Relaxed structures from a DFT study of a vacancy of O at the 180° domain wall on (100) in polar orthorhombic (Pca21) Hf0.5Zr0.5O2

They can include metastable forms and reference structures, such as a clean host or a free molecule. Learned potentials proposed many of the starting structures, and made any amorphous part.

The defect with the wall at one place (Hf32O127Zr32, charge +2), relaxed in r2SCAN+rVV10:
191
Lattice="5.0629 5.039 0 -5.0629 5.039 0 -0.0854 -0.0874 41.9046" pbc="T T T"
Hf -4.95 4.947 0.159
Hf 0.113 4.947 0.159
O -2.822 5.793 0.579
O 2.24 5.793 0.579
O -1.22 3.438 1.247
O -1.22 8.477 1.248
O 1.295 3.602 1.358
O 1.295 8.641 1.358
O -0.467 0.808 1.92
O -0.467 5.848 1.92
Zr -2.406 4.911 2.433
Zr 2.657 4.911 2.432
Hf 0.082 2.575 2.764
Hf 0.082 7.615 2.764
O -3.091 6.659 3.226
O 1.972 6.659 3.226
O -1.154 3.945 3.847
O 3.909 3.946 3.848
O -3.704 3.936 3.987
O 1.359 3.936 3.987
O -0.577 1.571 4.513
O -0.577 6.61 4.513
Zr -2.434 2.558 5.035
Zr -2.434 7.597 5.034
Hf 0.098 4.899 5.373
Hf 0.098 9.938 5.374
O -3.123 5.875 5.882
O 1.94 5.875 5.882
O -1.157 3.53 6.45
O -1.157 8.568 6.451
O 1.36 3.527 6.614
O 1.36 8.567 6.616
O -0.585 0.857 7.138
O -0.585 5.896 7.138
Zr -2.43 4.905 7.65
Zr 2.632 4.904 7.65
Hf 0.096 2.562 7.985
Hf 0.096 7.601 7.986
O -3.133 6.617 8.518
O 1.931 6.618 8.517
O -1.159 3.921 9.069
O 3.904 3.922 9.072
O -3.702 3.929 9.244
O 1.36 3.931 9.239
O -0.588 1.555 9.763
O -0.589 6.594 9.763
Zr -2.433 2.543 10.265
Zr -2.434 7.582 10.265
Hf 0.093 4.889 10.599
Hf 0.094 9.928 10.601
O 1.925 5.871 11.149
O -3.134 5.87 11.15
O -1.159 3.527 11.69
O -1.158 8.564 11.696
O 1.358 3.51 11.863
O 1.359 8.557 11.877
O -0.596 0.848 12.388
O -0.593 5.89 12.392
Zr -2.432 4.896 12.884
Zr 2.627 4.897 12.878
Hf 0.088 2.55 13.212
Hf 0.094 7.594 13.22
O -3.15 6.596 13.783
O 1.923 6.606 13.776
O -1.164 3.9 14.309
O 3.902 3.911 14.326
O -3.705 3.909 14.532
O 1.353 3.924 14.48
O -0.597 1.54 15.022
O -0.608 6.581 15.009
Zr -2.434 2.518 15.509
Zr -2.44 7.575 15.487
Hf 0.082 4.883 15.814
Hf 0.085 9.914 15.859
O -3.156 5.884 16.432
O 1.9 5.857 16.391
O -1.167 3.536 16.92
O -1.166 8.542 16.959
O 1.352 3.486 17.096
O 1.344 8.581 17.223
O -0.64 0.838 17.641
O -0.612 5.891 17.648
Zr -2.417 4.925 18.131
Zr 2.596 4.864 18.107
Hf 0.07 2.556 18.41
Hf 0.061 7.588 18.517
O 1.867 6.565 18.989
O -3.22 6.522 19.129
O -1.219 3.85 19.532
O 3.826 3.885 19.6
O 1.301 3.871 19.719
O -3.81 3.759 20.041
O -0.62 1.546 20.204
O -0.714 6.51 20.292
Zr -2.414 2.39 20.702
Zr -2.489 7.558 20.783
Hf 0.014 4.824 21.078
Hf -0.025 9.998 21.126
O 1.895 5.765 21.55
O -3.27 5.738 21.815
O -1.458 3.574 22.203
O -1.049 8.548 22.217
O 1.272 3.401 22.328
O -0.711 0.935 22.894
O -0.362 5.679 22.962
Zr 2.47 4.963 23.443
Zr -2.405 5.025 23.537
Hf -0.067 2.676 23.721
Hf -0.146 7.503 23.897
O 1.993 6.826 24.023
O -2.194 6.863 24.186
O -3.937 4.116 24.631
O -1.367 3.747 24.931
O 3.706 3.987 24.922
O 1.151 4.138 24.888
O 0.469 1.651 25.372
O 0.14 6.786 25.722
Zr 2.24 7.625 26.048
Zr 2.398 2.654 26.098
Hf 4.919 4.999 26.335
Hf -0.196 4.895 26.452
O -2.141 5.831 26.745
O 3.014 5.926 26.687
O 1.069 8.63 27.381
O 1.082 3.531 27.451
O -1.45 3.577 27.57
O 3.637 3.623 27.56
O 0.459 0.912 28.058
O 0.512 5.914 28.103
Zr -2.728 4.949 28.674
Zr 2.361 4.934 28.696
Hf -0.18 2.602 29.02
Hf -0.179 7.638 29.005
O -2.022 6.681 29.406
O 3.034 6.67 29.421
O -3.986 3.97 30.012
O 1.092 3.981 30.043
O -1.436 3.965 30.19
O 3.634 3.958 30.191
O 0.52 1.587 30.687
O 0.499 6.642 30.695
Zr -2.704 2.594 31.297
Zr 2.365 2.594 31.302
Hf -0.167 4.938 31.629
Hf 4.896 4.939 31.629
O -2.008 5.906 32.063
O 3.058 5.908 32.061
O 1.093 8.602 32.644
O 1.094 3.557 32.651
O -1.421 3.568 32.812
O -1.42 8.608 32.814
O 0.523 0.899 33.32
O 0.526 5.938 33.32
Zr -2.688 4.935 33.914
Zr 2.375 4.935 33.916
Hf -0.158 2.592 34.245
Hf -0.158 7.63 34.245
O -1.995 6.659 34.694
O 3.068 6.659 34.694
O -3.958 3.96 35.27
O 1.105 3.961 35.273
O -1.41 3.961 35.433
O 3.653 3.961 35.433
O 0.529 1.587 35.955
O 0.528 6.627 35.955
Zr -2.678 2.583 36.525
Zr 2.385 2.583 36.526
Hf -0.143 4.925 36.862
Hf 4.92 4.925 36.861
O -1.992 5.889 37.32
O 3.071 5.889 37.32
O 1.119 3.558 37.899
O 1.119 8.597 37.898
O -1.401 3.539 38.032
O -1.4 8.578 38.032
O 0.5 0.857 38.614
O 0.501 5.896 38.615
Zr -2.645 4.918 39.133
Zr 2.418 4.918 39.133
Hf -0.164 2.586 39.466
Hf -0.164 7.625 39.466
O -2.117 6.721 39.906
O 2.946 6.721 39.907
O -3.858 3.863 40.53
O 1.205 3.863 40.53
O -1.314 4.078 40.63
O 3.749 4.078 40.631
O 0.178 1.669 41.267
O 0.177 6.708 41.267
Zr -2.642 2.531 41.739
Zr 2.421 2.531 41.739

The defect with the wall at one place (Hf32O127Zr32, charge +2), relaxed in r2SCAN+rVV10:
191
Lattice="5.0629 5.039 0 -5.0629 5.039 0 -0.0854 -0.0874 41.9046" pbc="T T T"
Hf -4.949 4.943 0.159
Hf 0.114 4.943 0.159
O -2.822 5.791 0.578
O 2.24 5.791 0.579
O -1.218 3.435 1.245
O -1.218 8.474 1.246
O 1.298 3.599 1.357
O 1.298 8.638 1.357
O -0.465 0.806 1.919
O -0.465 5.845 1.919
Zr -2.403 4.908 2.433
Zr 2.66 4.908 2.433
Hf 0.086 2.572 2.764
Hf 0.086 7.611 2.765
O -3.086 6.656 3.226
O 1.977 6.656 3.226
O -1.149 3.942 3.847
O 3.914 3.942 3.847
O -3.699 3.933 3.987
O 1.364 3.933 3.987
O -0.572 1.567 4.513
O -0.572 6.606 4.513
Zr -2.428 2.555 5.037
Zr -2.428 7.594 5.036
Hf 0.105 4.896 5.376
Hf 0.105 9.935 5.376
O -3.116 5.872 5.883
O 1.946 5.872 5.883
O -1.15 3.526 6.45
O -1.15 8.565 6.451
O 1.367 3.524 6.615
O 1.367 8.564 6.617
O -0.577 0.854 7.139
O -0.577 5.893 7.139
Zr -2.422 4.901 7.653
Zr 2.641 4.901 7.653
Hf 0.105 2.558 7.988
Hf 0.105 7.597 7.989
O -3.124 6.613 8.52
O 1.94 6.614 8.519
O -1.149 3.917 9.071
O 3.914 3.918 9.073
O -3.693 3.925 9.246
O 1.37 3.927 9.242
O -0.578 1.551 9.765
O -0.579 6.59 9.764
Zr -2.422 2.539 10.268
Zr -2.424 7.579 10.269
Hf 0.104 4.886 10.603
Hf 0.106 9.925 10.605
O -3.123 5.866 11.153
O 1.937 5.867 11.152
O -1.147 3.523 11.693
O -1.146 8.56 11.699
O 1.37 3.506 11.867
O 1.371 8.553 11.878
O -0.583 0.844 12.392
O -0.581 5.886 12.394
Zr -2.42 4.891 12.888
Zr 2.64 4.892 12.883
Hf 0.102 2.546 13.218
Hf 0.107 7.59 13.224
O -3.135 6.592 13.787
O 1.936 6.601 13.781
O -1.15 3.896 14.314
O 3.916 3.906 14.33
O -3.691 3.907 14.531
O 1.369 3.918 14.486
O -0.583 1.535 15.025
O -0.593 6.576 15.011
Zr -2.422 2.515 15.514
Zr -2.424 7.569 15.493
Hf 0.097 4.879 15.82
Hf 0.1 9.91 15.863
O -3.139 5.877 16.436
O 1.917 5.853 16.399
O -1.151 3.528 16.928
O -1.147 8.536 16.965
O 1.37 3.484 17.104
O 1.366 8.568 17.213
O -0.618 0.835 17.646
O -0.598 5.881 17.642
Zr -2.405 4.913 18.136
Zr 2.616 4.859 18.117
Hf 0.089 2.557 18.418
Hf 0.081 7.572 18.514
O 1.892 6.55 19.007
O -3.207 6.529 19.121
O -1.188 3.858 19.543
O 3.845 3.876 19.611
O 1.323 3.881 19.744
O -3.777 3.759 19.99
O -0.609 1.531 20.203
O -0.701 6.505 20.261
Zr -2.385 2.407 20.71
Zr -2.468 7.53 20.786
Hf 0.02 4.828 21.106
Hf -5.05 4.941 21.102
O 1.82 5.889 21.658
O -3.232 5.688 21.765
O -1.391 3.541 22.23
O -0.994 8.519 22.243
O 1.313 3.491 22.325
O -0.713 0.902 22.857
O -0.56 5.858 22.915
Zr 2.552 4.913 23.452
Zr -2.359 5.083 23.585
Hf 0.006 2.587 23.768
Hf -0.025 7.546 23.924
O 1.874 6.703 24.197
O -3.125 6.789 24.217
O -3.819 4.007 24.739
O -1.229 3.906 24.869
O 3.792 3.924 24.87
O 1.251 4.015 24.934
O -0.525 1.619 25.533
O -0.638 6.601 25.566
Zr -2.507 2.558 26.068
Zr 2.488 2.603 26.116
Hf -5.013 4.904 26.383
Hf 0.061 4.858 26.434
O -2.952 5.729 26.684
O 2.196 5.749 26.725
O 1.157 8.375 27.426
O 1.152 3.349 27.52
O -1.354 3.674 27.499
O -1.349 8.704 27.498
O 0.112 0.747 28.199
O 0.18 5.796 28.209
Zr -2.742 4.923 28.681
Zr 2.354 4.931 28.708
Hf -0.194 2.58 29.038
Hf -0.181 7.62 29.004
O -2.147 6.714 29.333
O 2.908 6.733 29.369
O -3.978 3.992 30.036
O 1.091 4 30.064
O 3.635 3.938 30.173
O -1.434 3.95 30.172
O 0.467 1.616 30.718
O 0.449 6.67 30.723
Zr -2.722 2.598 31.299
Zr 2.348 2.598 31.297
Hf -0.176 4.936 31.625
Hf 4.885 4.93 31.629
O -2.039 5.892 32.032
O 3.028 5.892 32.032
O 1.086 3.55 32.657
O 1.083 8.596 32.654
O -1.43 3.567 32.803
O -1.429 8.605 32.804
O 0.501 0.888 33.322
O 0.506 5.928 33.322
Zr -2.699 4.933 33.91
Zr 2.364 4.931 33.91
Hf -0.166 2.591 34.242
Hf -0.166 7.628 34.244
O -2.009 6.66 34.681
O 3.053 6.66 34.681
O -3.964 3.96 35.271
O 1.099 3.961 35.272
O -1.416 3.959 35.426
O 3.647 3.958 35.427
O 0.518 1.587 35.952
O 0.518 6.627 35.953
Zr -2.684 2.581 36.522
Zr 2.378 2.581 36.523
Hf -0.148 4.922 36.859
Hf 4.915 4.922 36.859
O -1.999 5.886 37.313
O 3.064 5.886 37.313
O 1.115 3.554 37.897
O 1.115 8.594 37.896
O -1.404 3.536 38.028
O -1.404 8.575 38.028
O 0.496 0.854 38.611
O 0.496 5.893 38.611
Zr -2.648 4.914 39.131
Zr 2.416 4.915 39.131
Hf -0.166 2.584 39.464
Hf -0.166 7.623 39.464
O -2.12 6.718 39.903
O 2.943 6.718 39.903
O -3.858 3.86 40.528
O 1.205 3.86 40.528
O -1.315 4.075 40.627
O 3.748 4.075 40.627
O 0.175 1.664 41.264
O 0.174 6.703 41.264
Zr -2.641 2.528 41.739
Zr 2.422 2.528 41.739

The defect with the wall at one place (Hf32O127Zr32, charge +2), relaxed in r2SCAN+rVV10:
191
Lattice="5.0629 5.039 0 -5.0629 5.039 0 -0.0854 -0.0874 41.9046" pbc="T T T"
Hf -4.948 4.936 0.159
Hf 0.115 4.936 0.159
O -2.821 5.787 0.577
O 2.242 5.787 0.577
O -1.214 3.433 1.245
O -1.214 8.471 1.245
O 1.302 3.594 1.356
O 1.302 8.633 1.356
O -0.462 0.803 1.919
O -0.462 5.842 1.919
Zr -2.4 4.906 2.433
Zr 2.663 4.906 2.433
Hf 0.09 2.569 2.764
Hf 0.09 7.608 2.765
O -3.082 6.654 3.226
O 1.981 6.654 3.226
O -1.144 3.942 3.846
O 3.919 3.942 3.846
O -3.695 3.932 3.987
O 1.368 3.932 3.987
O -0.567 1.567 4.514
O -0.567 6.606 4.514
Zr -2.422 2.557 5.037
Zr -2.422 7.596 5.037
Hf 0.11 4.898 5.376
Hf 0.11 9.937 5.376
O -3.111 5.874 5.883
O 1.952 5.874 5.883
O -1.144 3.529 6.45
O -1.144 8.568 6.451
O 1.374 3.528 6.616
O 1.374 8.567 6.617
O -0.57 0.858 7.139
O -0.57 5.897 7.139
Zr -2.416 4.906 7.654
Zr 2.647 4.906 7.654
Hf 0.111 2.562 7.989
Hf 0.112 7.601 7.99
O -3.116 6.619 8.521
O 1.948 6.62 8.52
O -1.141 3.924 9.071
O 3.922 3.925 9.073
O -3.685 3.931 9.246
O 1.377 3.933 9.242
O -0.571 1.558 9.766
O -0.571 6.597 9.765
Zr -2.414 2.548 10.27
Zr -2.416 7.587 10.27
Hf -4.949 4.894 10.606
Hf 0.113 4.894 10.604
O -3.116 5.876 11.154
O 1.944 5.877 11.152
O -1.139 3.533 11.694
O -1.138 8.57 11.699
O 1.379 3.517 11.868
O 1.38 8.563 11.879
O -0.574 0.855 12.392
O -0.572 5.897 12.394
Zr -2.412 4.904 12.889
Zr 2.648 4.904 12.885
Hf 0.111 2.557 13.22
Hf 0.115 7.601 13.225
O -3.126 6.604 13.789
O 1.944 6.613 13.782
O -1.141 3.909 14.314
O 3.925 3.92 14.331
O -3.682 3.92 14.532
O 1.378 3.931 14.487
O -0.575 1.549 15.026
O -0.585 6.59 15.011
Zr -2.413 2.53 15.515
Zr -2.415 7.585 15.495
Hf 0.106 4.894 15.821
Hf -4.954 4.885 15.865
O -3.133 5.895 16.438
O 1.924 5.87 16.401
O -1.143 3.545 16.928
O -1.138 8.553 16.966
O 1.379 3.501 17.107
O 1.375 8.586 17.216
O -0.611 0.853 17.645
O -0.59 5.899 17.64
Zr -2.396 4.933 18.137
Zr 2.623 4.879 18.12
Hf 0.095 2.575 18.419
Hf 0.09 7.591 18.517
O 1.898 6.567 19.012
O -3.206 6.542 19.129
O -1.181 3.877 19.544
O 3.854 3.896 19.612
O 1.33 3.898 19.748
O -3.766 3.777 19.996
O -0.605 1.551 20.198
O -0.703 6.522 20.249
Zr -2.376 2.425 20.719
Zr -2.462 7.55 20.787
Hf 0.018 4.849 21.103
Hf -5.038 4.968 21.101
O 1.808 5.915 21.66
O -3.232 5.719 21.785
O -1.397 3.573 22.238
O -0.979 8.542 22.242
O 1.314 3.513 22.337
O -0.738 0.937 22.831
O -0.571 5.906 22.881
Zr 2.54 4.946 23.453
Zr -2.333 5.141 23.611
Hf -0.015 2.607 23.772
Hf -0.024 7.587 23.915
O 1.842 6.708 24.215
O -3.213 6.781 24.26
O -3.802 4.008 24.796
O -1.223 3.942 24.878
O 3.794 3.963 24.864
O 1.248 4.031 24.96
O -0.654 1.595 25.485
O -0.777 6.565 25.456
Zr -2.507 2.597 26.083
Zr 2.485 2.658 26.123
Hf -5.049 4.95 26.414
Hf 0.013 4.917 26.457
O -3.173 5.871 26.805
O 1.891 5.886 26.827
O -1.26 8.625 27.448
O -1.261 3.574 27.459
O 1.25 8.574 27.5
O 1.24 3.558 27.575
O -0.55 0.858 28.169
O -0.565 5.914 28.175
Zr -2.541 4.956 28.697
Zr 2.538 4.958 28.717
Hf 0.036 2.617 29.047
Hf 0.057 7.667 29.023
O -2.924 6.807 29.347
O 2.169 6.82 29.345
O 3.719 3.842 30.108
O -1.349 3.857 30.112
O -3.897 4.172 30.11
O 1.169 4.17 30.129
O 0.13 1.728 30.848
O 0.152 6.768 30.831
Zr -2.717 2.592 31.316
Zr 2.341 2.593 31.315
Hf -0.176 4.934 31.636
Hf 4.885 4.925 31.64
O -2.147 5.83 31.983
O 2.913 5.824 31.981
O 1.096 3.51 32.687
O 1.097 8.55 32.683
O -1.42 3.565 32.794
O -1.42 8.602 32.794
O 0.462 0.839 33.354
O 0.464 5.882 33.352
Zr -2.707 4.91 33.912
Zr 2.354 4.909 33.913
Hf -0.168 2.576 34.244
Hf -0.168 7.614 34.246
O -2.03 6.656 34.66
O 3.031 6.656 34.658
O -3.966 3.948 35.283
O 1.096 3.949 35.284
O -1.418 3.943 35.423
O 3.644 3.943 35.422
O 0.506 1.58 35.959
O 0.506 6.619 35.959
Zr -2.689 2.568 36.521
Zr 2.374 2.568 36.522
Hf -0.15 4.907 36.861
Hf 4.913 4.908 36.86
O -2.007 5.869 37.305
O 3.056 5.869 37.305
O 1.115 3.54 37.901
O 1.115 8.58 37.9
O -1.405 3.523 38.026
O -1.405 8.562 38.025
O 0.491 0.84 38.612
O 0.491 5.879 38.612
Zr -2.649 4.904 39.13
Zr 2.414 4.904 39.13
Hf -0.166 2.573 39.464
Hf -0.167 7.612 39.464
O -2.124 6.71 39.899
O 2.939 6.71 39.899
O -3.857 3.852 40.529
O 1.206 3.852 40.529
O -1.314 4.066 40.625
O 3.749 4.067 40.626
O 0.169 1.658 41.265
O 0.169 6.697 41.265
Zr -2.637 2.523 41.738
Zr 2.426 2.523 41.738
